Relaxed surfaces of BaSc7Sb4S4 (Pmmm)

Miller indices refer to the conventional cell with roughly a = 7.9 Å, b = 4.0 Å, c = 11.2 Å. A slab's termination, or an adsorbate's site, needn't be the most stable one. Unless it was free, the lattice is the bulk crystal's, which may come from another functional.

A (001) slab with BaS2Sc beyond the crystal's formula (Ba2S6Sb4Sc8), relaxed in PBEsol:
20
Lattice="3.9339 0 0 0 8.0122 0 0 0 27.0532" pbc="T T F"
Ba 0 0 7.755
S 1.967 2.296 7.921
S 1.967 5.716 7.921
Sc 0 4.006 8.115
Sc 1.967 1.806 10.626
Sc 1.967 6.206 10.626
S 0 0 10.758
Sb 0 4.006 10.776
Sc 0 0 13.527
Sb 1.967 1.998 13.527
Sc 0 4.006 13.527
Sb 1.967 6.014 13.527
S 0 0 16.295
Sb 0 4.006 16.277
Sc 1.967 1.806 16.427
Sc 1.967 6.206 16.427
Sc 0 4.006 18.939
S 1.967 2.296 19.132
S 1.967 5.716 19.132
Ba 0 0 19.298

A (001) slab with Ba2S4 beyond the crystal's formula (Ba6S20Sb16Sc28), relaxed in PBEsol:
70
Lattice="7.8678 0 0 0 8.0122 0 0 0 38.3065" pbc="T T F"
S 5.901 2.695 7.261
Ba 3.988 0.325 7.821
Ba 7.813 0.325 7.821
S 1.967 2.527 7.946
S 1.967 5.964 7.929
S 5.901 6.004 8.022
Sc 3.967 4.233 8.06
Sc 7.834 4.233 8.06
Sc 1.967 6.124 10.634
Sc 1.967 1.954 10.67
Sb 4.047 3.963 10.733
Sb 7.755 3.963 10.733
Sc 5.901 6.217 10.661
S 0.123 7.953 10.775
S 3.811 7.953 10.775
Sb 5.901 1.98 13.412
Sb 1.967 1.995 13.536
Sc 3.951 3.982 13.536
Sc 7.851 3.982 13.536
Sb 1.967 5.988 13.535
Sb 5.901 6.01 13.531
Sc 3.936 8.01 13.482
Sc 7.866 8.01 13.482
S 0.002 8.001 16.166
S 3.932 8.001 16.166
Sc 5.901 1.84 16.353
Sc 1.967 1.852 16.423
Sb 3.937 3.995 16.353
Sb 7.864 3.995 16.353
Sc 1.967 6.136 16.426
Sc 5.901 6.148 16.419
S 5.901 2.261 19.146
Ba 0 0 19.153
Ba 3.934 0 19.153
S 1.967 2.259 19.155
Sc 0 4.006 19.153
Sc 3.934 4.006 19.153
S 1.967 5.752 19.16
S 5.901 5.753 19.151
Sc 1.967 1.864 21.887
Sc 5.901 1.876 21.881
Sc 5.901 6.16 21.883
Sb 0.004 4.017 21.953
Sb 3.93 4.017 21.953
Sc 1.967 6.172 21.953
S 3.936 0.011 22.14
S 7.866 0.011 22.14
Sc 0.002 0.003 24.825
Sc 3.932 0.003 24.825
Sb 1.967 2.002 24.775
Sb 5.901 2.024 24.772
Sc 0.017 4.03 24.77
Sc 3.917 4.03 24.77
Sb 5.901 6.017 24.77
Sb 1.967 6.032 24.894
S 4.057 0.059 27.532
S 7.745 0.059 27.532
Sc 1.967 1.795 27.645
Sb 0.113 4.049 27.573
Sb 3.821 4.049 27.573
Sc 5.901 6.058 27.636
Sc 5.901 1.888 27.672
Sc 0.033 3.779 30.246
Sc 3.901 3.779 30.246
S 1.967 2.008 30.285
S 5.901 2.048 30.377
S 5.901 5.485 30.361
Ba 0.054 7.687 30.486
Ba 3.879 7.687 30.486
S 1.967 5.317 31.046

A (001) slab with Sb2Sc2 beyond the crystal's formula (BaS4Sb6Sc9), relaxed in PBEsol:
20
Lattice="3.9339 0 0 0 8.0122 0 0 0 27.0532" pbc="T T F"
Sb 1.967 1.988 7.76
Sb 1.967 6.024 7.76
Sc 0 4.006 7.949
Sc 0 0 8.12
S 0 0 10.604
Sb 0 4.006 10.714
Sc 1.967 1.875 10.812
Sc 1.967 6.137 10.812
Ba 0 0 13.527
S 1.967 2.26 13.527
Sc 0 4.006 13.527
S 1.967 5.752 13.527
Sc 1.967 1.875 16.242
Sc 1.967 6.137 16.242
Sb 0 4.006 16.339
S 0 0 16.45
Sc 0 0 18.933
Sc 0 4.006 19.104
Sb 1.967 1.988 19.294
Sb 1.967 6.024 19.294

A (001) slab with Sb4Sc2 beyond the crystal's formula (Ba4S16Sb20Sc30), relaxed in PBEsol:
70
Lattice="7.8678 0 0 0 8.0122 0 0 0 38.3065" pbc="T T F"
Sb 5.901 6.572 7.442
Sb 1.967 2.559 7.606
Sb 1.967 6.571 7.586
Sb 5.901 2.55 7.733
Sc 3.953 4.579 7.941
Sc 7.848 4.579 7.941
Sc 3.951 0.545 7.999
Sc 7.851 0.545 7.999
S 0.133 0.636 10.483
S 3.801 0.636 10.483
Sc 1.967 6.617 10.467
Sc 5.901 2.399 10.714
Sc 1.967 2.465 10.654
Sb 4.027 4.612 10.76
Sb 7.774 4.612 10.76
Ba 3.983 0.003 13.364
Ba 7.818 0.003 13.364
S 1.967 2.327 13.439
S 5.901 2.348 13.425
Sc 0.011 4.099 13.533
Sc 3.923 4.099 13.533
S 1.967 5.839 13.638
S 5.901 5.773 13.823
Sc 1.967 1.856 16.187
Sc 5.901 1.861 16.227
Sb 0.014 3.987 16.344
Sb 3.92 3.987 16.344
Sc 5.901 6.136 16.329
Sc 1.967 6.172 16.251
S 3.938 0.006 16.429
S 7.864 0.006 16.429
Sb 1.967 1.998 19.085
Sb 5.901 1.999 19.135
Sc 0 0 19.153
Sc 3.934 0 19.153
Sc 0 4.006 19.153
Sc 3.934 4.006 19.153
Sb 1.967 6.013 19.171
Sb 5.901 6.014 19.222
S 0.004 8.006 21.877
S 3.93 8.006 21.877
Sc 1.967 1.876 21.978
Sb 3.948 4.025 21.962
Sb 7.854 4.025 21.962
Sc 5.901 1.84 22.056
Sc 1.967 6.151 22.08
Sc 5.901 6.156 22.119
S 1.967 2.239 24.484
S 5.901 2.174 24.668
Sc 3.945 3.913 24.773
Sc 7.857 3.913 24.773
S 1.967 5.664 24.881
S 5.901 5.685 24.868
Ba 0.049 8.009 24.942
Ba 3.884 8.009 24.942
Sb 0.093 3.4 27.547
Sb 3.84 3.4 27.547
Sc 1.967 5.613 27.592
Sc 5.901 5.548 27.652
Sc 5.901 1.396 27.84
S 4.067 7.376 27.824
S 7.735 7.376 27.824
Sc 0.017 7.467 30.307
Sc 3.917 7.467 30.307
Sc 0.019 3.433 30.366
Sc 3.914 3.433 30.366
Sb 1.967 5.462 30.574
Sb 5.901 1.441 30.721
Sb 5.901 5.454 30.701
Sb 1.967 1.441 30.865
